Relaxed structures: R-3 Y6WO12(01-12) on Fd-3m Si(110)

1 cell of Y6WO12(01-12) on 3 of Si(110), with [01-1-1] along [1-1-2]; the film is strained by +3.6% and −3.4% in the plane and +0.0% along its normal. The learned potential PET-MAD placed the film on the substrate, for up to three pairs of terminations. DFT then relaxed up to 6 Å on each side of the interface, with the rest of the substrate held and the rest of the film rigid, and the same atoms of each slab alone.

The interface (6 H, 60 O, 72 Si, 5 W and 30 Y atoms), relaxed in r2SCAN+rVV10:
173
Lattice="3.8403 5.431 0 -7.6806 5.431 0 0 0 57.6" pbc="T T F"
H 0.008 2.223 6.739
H -5.749 4.58 6.739
H -1.909 4.58 6.739
H 1.932 4.58 6.739
H -3.832 7.654 6.739
H 0.008 7.654 6.739
Si 0.008 1.355 7.956
Si -5.753 5.451 7.955
Si -1.913 5.451 7.955
Si 1.927 5.451 7.955
Si -3.832 6.786 7.956
Si 0.008 6.786 7.956
Si -3.835 2.723 9.855
Si 0.006 2.723 9.855
Si -5.754 4.077 9.854
Si -1.914 4.077 9.854
Si 1.927 4.077 9.854
Si -3.835 8.154 9.855
Si 0.004 1.359 11.768
Si -5.758 5.435 11.769
Si -1.918 5.435 11.769
Si 1.922 5.435 11.769
Si -3.836 6.79 11.768
Si 0.004 6.79 11.768
Si -3.84 2.716 13.682
Si 0 2.716 13.682
Si -5.76 4.073 13.682
Si -1.92 4.073 13.682
Si 1.92 4.073 13.682
Si -3.84 8.146 13.682
Si 0 1.358 15.603
Si -5.76 5.431 15.603
Si -1.92 5.431 15.603
Si 1.92 5.431 15.603
Si -3.84 6.789 15.603
Si 0 6.789 15.603
Si -3.84 2.716 17.523
Si 0 2.716 17.523
Si -5.76 4.073 17.523
Si -1.92 4.073 17.523
Si 1.92 4.073 17.523
Si -3.84 8.146 17.523
Si 0 1.358 19.443
Si -5.76 5.431 19.443
Si -1.92 5.431 19.443
Si 1.92 5.431 19.443
Si -3.84 6.789 19.443
Si 0 6.789 19.443
Si -3.84 2.716 21.363
Si 0 2.716 21.363
Si -5.76 4.073 21.363
Si -1.92 4.073 21.363
Si 1.92 4.073 21.363
Si -3.84 8.146 21.363
Si 0 1.358 23.283
Si -5.76 5.431 23.283
Si -1.92 5.431 23.283
Si 1.92 5.431 23.283
Si -3.84 6.789 23.283
Si 0 6.789 23.283
Si -0.032 2.709 25.171
Si -1.922 4.083 25.183
Si 1.887 4.065 25.243
Si 0.027 8.124 25.24
Si -3.853 8.166 25.208
Si -1.903 9.486 25.197
Si -5.769 5.559 27.048
Si -0.081 1.338 27.053
Si -1.915 5.418 27.094
Si -3.772 6.823 27.117
Si -0.004 6.811 27.225
Si 1.911 5.32 27.271
Si -2.086 9.319 28.605
Si -0.074 2.689 28.92
Si -3.875 2.994 29.11
Si -1.827 4.267 29.107
Si 1.993 3.682 29.168
Si -3.715 7.834 29.278
Y 1.847 6.505 30.219
O -0.124 7.481 30.518
O 1.829 4.405 30.702
O -5.896 6.793 31.11
O -3.979 4.811 31.421
Y -2.047 6.24 31.493
Y 0.467 3.031 32.075
O -1.427 1.68 32.164
W -5.208 5.792 32.44
O -1.323 4.455 32.534
O -2.795 9.929 32.488
Y -3.149 3.194 32.796
O -3.722 6.942 32.886
O -0.805 7.056 33.225
Y 3.112 5.402 33.482
O -6.437 6.898 33.61
O 1.134 4.306 33.783
O -4.577 4.566 33.99
Y -2.372 8.308 34.276
Y -0.723 5.233 34.586
O -2.351 3.342 34.981
O -4.196 9.263 34.952
O -0.754 1.139 35.407
Y 1.622 2.738 35.477
O -2.306 6.387 35.545
Y -3.936 4.996 36.178
O 0.483 6.457 36.34
O -1.838 9.057 36.349
W -1.838 2.272 36.491
O -0.321 3.518 36.639
O -5.681 6.349 36.632
Y -3.584 10.411 36.806
O -5.147 8.975 37.449
Y -1.473 7.236 37.482
O -2.926 3.379 37.603
O -1.301 1.167 37.976
O -3.359 6.166 38.075
Y 0.921 4.771 38.324
Y -5.178 7.103 38.729
O -0.897 5.709 38.981
O -6.801 5.274 39.077
O -1.33 8.494 39.453
O 0.89 2.897 39.606
Y -2.78 4.639 39.571
Y -0.674 1.463 40.249
O 1.424 5.524 40.421
O -3.935 8.354 40.411
W -2.417 9.6 40.562
O -2.419 2.815 40.703
O -4.74 5.416 40.71
Y -0.322 6.878 40.878
O -1.886 5.442 41.52
Y 1.789 3.703 41.553
O -7.345 5.276 41.674
O -1.879 8.495 42.047
O -0.097 2.632 42.146
Y -3.498 6.668 42.395
Y -1.916 3.569 42.8
O 0.301 7.171 43.148
O -5.316 7.607 43.052
O 1.931 4.961 43.525
Y 0.482 1.105 43.642
O -3.529 4.795 43.678
Y -1.253 8.791 44.32
O -0.674 4.821 44.482
O -2.995 7.421 44.492
W 0.845 6.067 44.633
O -1.478 1.882 44.781
O -2.997 10.144 44.775
Y -4.741 8.775 44.949
O 1.33 1.921 45.577
Y -2.651 5.606 45.634
O -0.18 7.174 45.773
O 1.359 4.934 46.119
O -4.495 4.475 46.203
Y -0.276 3.104 46.449
Y -6.313 5.421 46.862
O -2.084 4.068 47.159
O -4.127 9.159 47.154
O -2.321 6.894 47.518
Y -4.028 3.034 47.805
O -0.227 1.249 47.873
Y 2.1 5.105 48.258
O -4.93 6.762 48.321
O 0.271 3.88 48.561
W -3.485 7.966 48.747
O -2.107 9.299 48.652
Y -1.543 5.296 48.918
O 0.433 6.568 49.083
Y 0.957 2.119 49.539
O -4.812 8.941 49.722
O -2.952 3.88 49.777
O -2.664 7.037 50.067
Y -2.67 2.153 50.792
O -0.691 1.73 50.866

The strained slab of R-3 Y6WO12(01-12) alone (60 O, 5 W and 30 Y atoms), relaxed in r2SCAN+rVV10:
95
Lattice="3.8403 5.431 0 -7.6806 5.431 0 0 0 34.56" pbc="T T F"
O -0.337 6.534 6.954
Y 1.651 6.185 7.06
O -6.014 6.77 7.79
O 1.944 4.476 8.091
O -3.89 4.839 8.128
Y -1.969 6.227 8.304
O -1.457 1.791 8.758
Y 0.529 3.065 8.941
W -5.211 5.822 9.11
O -2.753 9.926 9.192
O -1.286 4.473 9.3
O -3.759 7.019 9.542
Y -3.116 3.256 9.613
O -0.786 7.107 9.967
Y 3.014 5.327 10.054
O -6.386 6.892 10.337
O 1.069 4.293 10.697
O -4.574 4.629 10.699
Y -2.385 8.363 10.993
Y -0.74 5.255 11.4
O -4.201 9.313 11.65
O -2.382 3.429 11.739
O -0.837 1.181 12.08
Y 1.633 2.755 12.228
O -2.348 6.438 12.271
Y -3.955 5.015 12.907
O 0.464 6.476 13.069
O -1.857 9.076 13.079
W -1.857 2.291 13.22
O -0.34 3.538 13.368
O -5.699 6.368 13.362
Y -3.603 10.431 13.536
O 2.514 3.564 14.178
Y -1.492 7.255 14.211
O -2.945 3.398 14.332
O -1.32 1.186 14.705
O -3.378 6.185 14.804
Y 0.902 4.79 15.053
Y -5.197 7.122 15.458
O -0.916 5.728 15.711
O -6.82 5.293 15.807
O -1.349 8.514 16.183
O 0.871 2.917 16.336
Y -2.799 4.658 16.3
Y -0.693 1.482 16.978
O 1.405 5.543 17.15
O -3.954 8.374 17.141
W -2.436 9.619 17.292
O -2.438 2.834 17.433
O -4.759 5.435 17.439
Y -0.341 6.897 17.607
O -1.904 5.461 18.249
Y 1.77 3.722 18.282
O -7.364 5.295 18.403
O -1.898 8.514 18.776
O -0.116 2.651 18.875
Y -3.517 6.688 19.125
Y -1.935 3.588 19.53
O -5.335 7.626 19.782
O 0.282 7.191 19.878
O 1.913 4.98 20.254
Y 0.463 1.124 20.372
O -3.548 4.814 20.407
Y -1.272 8.81 21.05
O -0.692 4.84 21.212
O -3.014 7.44 21.221
W 0.826 6.086 21.363
O -1.497 1.901 21.51
O -3.016 10.163 21.504
Y -4.76 8.794 21.678
O 1.311 1.94 22.306
Y -2.67 5.626 22.363
O -0.199 7.193 22.503
O 1.34 4.953 22.848
O -4.514 4.494 22.933
Y -0.295 3.124 23.178
Y -6.331 5.44 23.592
O -2.103 4.087 23.889
O -4.146 9.178 23.884
O -2.34 6.914 24.247
Y -4.047 3.053 24.535
O -0.246 1.268 24.602
Y 2.082 5.124 24.987
O -4.949 6.781 25.05
O 0.252 3.899 25.291
O -2.126 9.318 25.381
W -3.504 7.985 25.477
Y -1.562 5.315 25.648
O 0.414 6.587 25.812
Y 0.938 2.138 26.268
O -2.971 3.899 26.507
O -4.831 8.961 26.451
O -2.683 7.056 26.796
Y -2.689 2.172 27.521
O -0.71 1.75 27.596

The interface (6 H, 60 O, 72 Si, 5 W and 30 Y atoms), relaxed in r2SCAN+rVV10:
173
Lattice="3.8403 5.431 0 -7.6806 5.431 0 0 0 60.48" pbc="T T F"
H 0.008 2.223 7.917
H -5.749 4.58 7.917
H -1.909 4.58 7.917
H 1.932 4.58 7.917
H -3.832 7.654 7.917
H 0.008 7.654 7.917
Si 0.008 1.355 9.133
Si -5.753 5.451 9.132
Si -1.913 5.451 9.132
Si 1.927 5.451 9.132
Si -3.832 6.786 9.133
Si 0.008 6.786 9.133
Si -3.835 2.723 11.033
Si 0.006 2.723 11.033
Si -5.754 4.077 11.031
Si -1.914 4.077 11.031
Si 1.927 4.077 11.031
Si -3.835 8.154 11.033
Si 0.004 1.359 12.945
Si -5.758 5.435 12.946
Si -1.918 5.435 12.946
Si 1.922 5.435 12.946
Si -3.836 6.79 12.945
Si 0.004 6.79 12.945
Si -3.84 2.716 14.86
Si 0 2.716 14.86
Si -5.76 4.073 14.86
Si -1.92 4.073 14.86
Si 1.92 4.073 14.86
Si -3.84 8.146 14.86
Si 0 1.358 16.78
Si -5.76 5.431 16.78
Si -1.92 5.431 16.78
Si 1.92 5.431 16.78
Si -3.84 6.789 16.78
Si 0 6.789 16.78
Si -3.84 2.716 18.7
Si 0 2.716 18.7
Si -5.76 4.073 18.7
Si -1.92 4.073 18.7
Si 1.92 4.073 18.7
Si -3.84 8.146 18.7
Si 0 1.358 20.62
Si -5.76 5.431 20.62
Si -1.92 5.431 20.62
Si 1.92 5.431 20.62
Si -3.84 6.789 20.62
Si 0 6.789 20.62
Si -3.84 2.716 22.54
Si 0 2.716 22.54
Si -5.76 4.073 22.54
Si -1.92 4.073 22.54
Si 1.92 4.073 22.54
Si -3.84 8.146 22.54
Si 0 1.358 24.46
Si -5.76 5.431 24.46
Si -1.92 5.431 24.46
Si 1.92 5.431 24.46
Si -3.84 6.789 24.46
Si 0 6.789 24.46
Si -3.85 8.194 26.336
Si -1.894 9.477 26.339
Si 0.009 2.728 26.361
Si -1.902 4.072 26.379
Si 0.031 8.116 26.438
Si 1.912 4.118 26.467
Si -5.76 5.497 28.158
Si -3.814 6.779 28.19
Si -0.016 1.394 28.277
Si -1.907 5.463 28.29
Si 0.015 6.824 28.449
Si 1.939 5.432 28.507
Si -5.689 4.127 30.015
Si -3.728 8.131 30.035
Si -2.02 4.001 30.075
Si -0.07 2.759 30.173
Si 1.952 3.854 30.388
Si -0.046 8.076 30.494
O -5.88 5.096 31.381
Y -0.091 0.66 32.09
O 2.058 4.342 32.059
O -3.839 7.627 32.858
Y -1.908 8.903 32.881
O -1.654 1.654 32.991
Y 0.403 6.008 33.439
O 1.089 1.97 33.576
O -1.378 4.649 33.71
W -5.129 8.608 33.816
O -3.66 9.963 33.935
O -1.303 7.277 34.066
Y -3.004 5.9 34.172
O -4.653 4.492 34.562
Y -0.95 2.789 34.668
O 1.442 4.387 34.788
O -4.676 7.582 35.327
O 1.009 7.153 35.374
Y -6.235 5.738 35.612
Y -0.78 8.059 36.067
O -0.349 1.276 36.252
O -2.489 6.266 36.385
O -0.786 4.068 36.745
Y 1.612 5.614 36.824
O -2.413 9.315 36.871
Y -3.979 7.869 37.534
O -3.4 3.899 37.696
O -5.721 6.5 37.706
W -1.882 5.145 37.847
O 1.957 3.791 37.989
O -0.364 6.392 37.995
Y 0.213 2.423 38.163
O -1.35 0.987 38.805
Y -5.356 4.678 38.838
O -2.97 6.252 38.959
O -1.344 4.04 39.332
O -3.402 9.039 39.431
Y -2.963 2.213 39.68
Y 2.459 4.545 40.085
O -0.94 8.582 40.338
O 0.837 2.716 40.434
O -5.214 5.937 40.81
Y -2.823 7.512 40.927
O 0.847 5.771 40.963
Y -0.718 4.336 41.605
O -0.138 0.366 41.768
O -2.46 2.966 41.777
W -6.3 7.043 41.919
O -2.462 5.688 42.06
O -4.783 8.289 42.066
Y -4.205 4.32 42.234
Y 1.746 6.576 42.909
O -1.929 8.315 42.876
O 0.292 2.718 43.03
O -5.763 5.937 43.403
O -0.14 5.505 43.502
Y -3.541 9.542 43.752
Y -1.959 6.442 44.156
O 2.321 5.049 44.409
O -3.582 4.614 44.505
O -1.952 2.403 44.881
Y 0.438 3.978 44.998
O -3.572 7.668 45.034
Y -5.136 6.233 45.676
O -6.879 4.863 45.848
O -0.717 7.694 45.839
W -3.039 3.509 45.99
O 0.8 2.155 46.131
O -1.521 4.756 46.137
Y -0.944 0.786 46.305
O 1.319 4.768 46.965
Y -2.704 8.475 46.972
O -4.081 4.596 47.11
O -2.481 2.341 47.455
O -4.553 7.349 47.592
Y -0.297 5.977 47.832
Y 1.323 2.887 48.219
O -0.248 1.116 48.536
O -2.072 6.989 48.461
O -2.501 9.814 48.896
Y -3.885 5.887 49.215
O -0.275 4.118 49.291
Y -1.894 2.642 49.614
O 2.609 4.087 49.859
O 0.175 6.776 49.913
O -3.481 4.001 50.121
W -7.343 5.502 50.093
Y -1.513 8.209 50.244
O -5.91 6.725 50.266
O -1.028 0.995 51.005
Y 0.92 5.035 50.967
O -3.093 6.924 51.016
O -2.987 9.773 51.462
Y -4.698 8.197 51.669
O 1.324 3.705 52.494

The strained slab of R-3 Y6WO12(01-12) alone (60 O, 5 W and 30 Y atoms), relaxed in r2SCAN+rVV10:
95
Lattice="3.8403 5.431 0 -7.6806 5.431 0 0 0 34.56" pbc="T T F"
O -6.188 5.022 6.721
Y -0.17 0.537 7.517
O 1.97 4.377 7.729
O -1.769 1.802 8.205
O -3.833 7.728 8.187
Y -1.928 9.116 8.224
O 1.057 2.002 8.931
Y 0.488 5.952 8.956
O -1.374 4.722 9.09
W -5.189 8.66 9.105
O -1.199 7.371 9.298
O -3.627 10.068 9.336
Y -2.966 6.075 9.585
O -4.587 4.6 9.915
Y -0.972 2.834 9.993
O 1.48 4.348 10.301
O 1.051 7.17 10.742
O -4.611 7.608 10.661
Y -6.185 5.834 10.977
Y -0.73 8.172 11.366
O -0.31 1.369 11.609
O -2.389 6.379 11.746
O -0.774 4.124 12.093
Y 1.676 5.679 12.228
O -2.345 9.386 12.232
Y -3.92 7.937 12.896
O -3.341 3.967 13.058
O -5.662 6.567 13.068
W -1.822 5.213 13.209
O 2.016 3.859 13.35
O -0.305 6.46 13.357
Y 0.273 2.491 13.525
O -1.291 1.055 14.167
Y -5.297 4.746 14.2
O -2.91 6.32 14.321
O -1.285 4.108 14.694
O -3.343 9.107 14.793
Y -2.903 2.281 15.042
Y 2.519 4.613 15.447
O -0.881 8.65 15.699
O 0.896 2.784 15.795
O -5.154 6.005 16.172
O 0.906 5.838 16.325
Y -2.764 7.58 16.289
Y -0.658 4.404 16.967
O -0.079 0.434 17.129
O -2.4 3.034 17.139
W -6.241 7.11 17.28
O -2.403 5.756 17.422
O -4.724 8.357 17.428
Y -4.146 4.388 17.596
O -1.869 8.383 18.238
Y 1.805 6.644 18.271
O 0.352 2.786 18.392
O -5.703 6.005 18.765
O -0.081 5.573 18.864
Y -3.482 9.61 19.113
Y -1.9 6.51 19.518
O 2.381 5.117 19.771
O -3.523 4.682 19.866
O -1.893 2.471 20.243
Y 0.498 4.046 20.36
O -3.513 7.736 20.396
Y -5.077 6.301 21.038
O -6.819 4.931 21.21
O -0.657 7.762 21.201
W -2.979 3.577 21.352
O 0.859 2.223 21.493
O -1.462 4.823 21.499
Y -0.884 0.854 21.667
O 1.378 4.836 22.327
Y -2.644 8.543 22.333
O -4.021 4.664 22.471
O -2.422 2.409 22.816
O -4.494 7.417 22.954
Y -0.238 6.045 23.194
Y 1.382 2.955 23.581
O -2.012 7.057 23.823
O -0.188 1.184 23.898
O -6.282 4.451 24.258
Y -3.825 5.955 24.577
O -0.215 4.186 24.653
Y -1.835 2.709 24.975
O 2.668 4.155 25.221
O 0.234 6.843 25.275
O -3.422 4.069 25.482
W -7.284 5.57 25.455
O -5.85 6.793 25.628
Y -1.454 8.277 25.606
Y 0.979 5.103 26.329
O -0.969 1.063 26.367
O -3.034 6.992 26.378
O -2.927 9.841 26.824
Y -4.639 8.264 27.031
O 1.383 3.773 27.856
